Relaxed surfaces of Ti2AlMn (Pmma)

Miller indices refer to the conventional cell with roughly a = 4.3 Å, b = 3.1 Å, c = 8.6 Å. A slab's termination, or an adsorbate's site, needn't be the most stable one. Unless it was free, the lattice is the bulk crystal's, which may come from another functional.

A (001) slab (4 Al, 4 Mn and 8 Ti atoms), relaxed in r2SCAN:
16
Lattice="3.0926 0 0 0 4.3865 0 0 0 29.4989" pbc="T T F"
Al 0 3.29 7.293
Ti 1.546 1.097 7.511
Mn 0 1.097 9.383
Ti 1.546 3.29 9.596
Ti 1.546 1.097 11.405
Mn 0 3.29 11.614
Ti 1.546 3.29 13.538
Al 0 1.097 13.633
Al 0 3.29 15.866
Ti 1.546 1.097 15.961
Mn 0 1.097 17.885
Ti 1.546 3.29 18.094
Ti 1.546 1.097 19.903
Mn 0 3.29 20.116
Ti 1.546 3.29 21.987
Al 0 1.097 22.206

A (100) slab (6 Al, 6 Mn and 12 Ti atoms), relaxed in r2SCAN:
24
Lattice="3.0926 0 0 0 8.5201 0 0 0 25.6662" pbc="T T F"
Ti 1.546 1.531 7.005
Al 0 7.56 7.29
Ti 1.546 5.06 7.353
Mn 0 3.201 7.727
Al 0 1.081 9.29
Ti 1.546 3.306 9.641
Mn 0 5.397 9.554
Ti 1.546 7.278 9.558
Ti 1.546 1.188 11.644
Mn 0 3.129 11.804
Ti 1.546 5.182 11.761
Al 0 7.392 11.794
Al 0 1.128 13.873
Ti 1.546 3.338 13.905
Mn 0 5.391 13.863
Ti 1.546 7.332 14.022
Ti 1.546 5.214 16.025
Ti 1.546 1.242 16.108
Mn 0 3.123 16.112
Al 0 7.439 16.377
Mn 0 5.319 17.939
Ti 1.546 3.46 18.314
Al 0 0.96 18.376
Ti 1.546 6.989 18.661

A (101) slab (6 Al, 6 Mn and 12 Ti atoms), relaxed in r2SCAN:
24
Lattice="3.0926 0 0 0 9.5829 0 0 0 25.4758" pbc="T T F"
Al 0 0.476 7.414
Ti 1.546 4.93 7.667
Ti 1.546 7.825 8.19
Mn 0 3.404 8.687
Ti 1.546 1.637 9.288
Mn 0 6.251 9.31
Al 0 9.007 10.091
Ti 1.546 4.485 10.394
Ti 1.546 7.132 11.332
Al 0 2.526 11.355
Ti 1.546 0.378 12.183
Mn 0 5.33 12.362
Mn 0 8.268 13.114
Ti 1.546 3.638 13.293
Al 0 1.49 14.121
Ti 1.546 6.467 14.143
Ti 1.546 9.113 15.082
Al 0 4.592 15.385
Ti 1.546 2.379 16.188
Mn 0 7.348 16.166
Mn 0 0.611 16.789
Ti 1.546 5.774 17.286
Ti 1.546 8.668 17.809
Al 0 3.54 18.062

A (102) slab (8 Al, 8 Mn and 16 Ti atoms), relaxed in r2SCAN:
32
Lattice="3.0926 0 0 0 12.2293 0 0 0 26.7163" pbc="T T F"
Ti 1.546 4.001 7.473
Ti 1.546 1.05 7.622
Al 0 5.958 8.499
Al 0 9.098 8.74
Mn 0 2.878 8.861
Mn 0 0.012 9.061
Ti 1.546 10.723 10.166
Ti 1.546 7.383 10.253
Ti 1.546 1.602 10.369
Ti 1.546 4.481 10.394
Mn 0 6.129 11.779
Al 0 9.004 11.769
Mn 0 3.045 11.941
Al 0 12.222 11.856
Ti 1.546 1.702 13.313
Ti 1.546 4.712 13.268
Ti 1.546 7.518 13.449
Ti 1.546 10.527 13.403
Mn 0 9.184 14.776
Al 0 0.008 14.86
Al 0 3.225 14.947
Mn 0 6.1 14.937
Ti 1.546 7.748 16.323
Ti 1.546 10.627 16.347
Ti 1.546 4.847 16.463
Ti 1.546 1.507 16.55
Mn 0 12.218 17.655
Mn 0 9.351 17.855
Al 0 3.132 17.977
Al 0 6.271 18.217
Ti 1.546 11.18 19.094
Ti 1.546 8.229 19.243
